Relaxed surfaces of Ba4Nb3O10 (I4/mmm)

Miller indices refer to the conventional cell with roughly a = 4.2 Å, c = 30.1 Å. A slab's termination, or an adsorbate's site, needn't be the most stable one. Unless it was free, the lattice is the bulk crystal's, which may come from another functional.

A (001) slab (Ba4Nb3O10), relaxed in r2SCAN:
17
Lattice="4.1074 0 0 0 4.1074 0 0 0 28.0833" pbc="T T F"
O 0 0 7.954
Ba 2.054 2.054 7.983
Nb 0 0 9.923
O 2.054 0 9.924
O 0 2.054 9.924
O 0 0 11.965
Ba 2.054 2.054 12.011
Nb 0 0 14.042
O 2.054 0 14.042
O 0 2.054 14.042
O 0 0 16.118
Ba 2.054 2.054 16.072
Nb 0 0 18.161
O 2.054 0 18.159
O 0 2.054 18.159
O 0 0 20.129
Ba 2.054 2.054 20.1
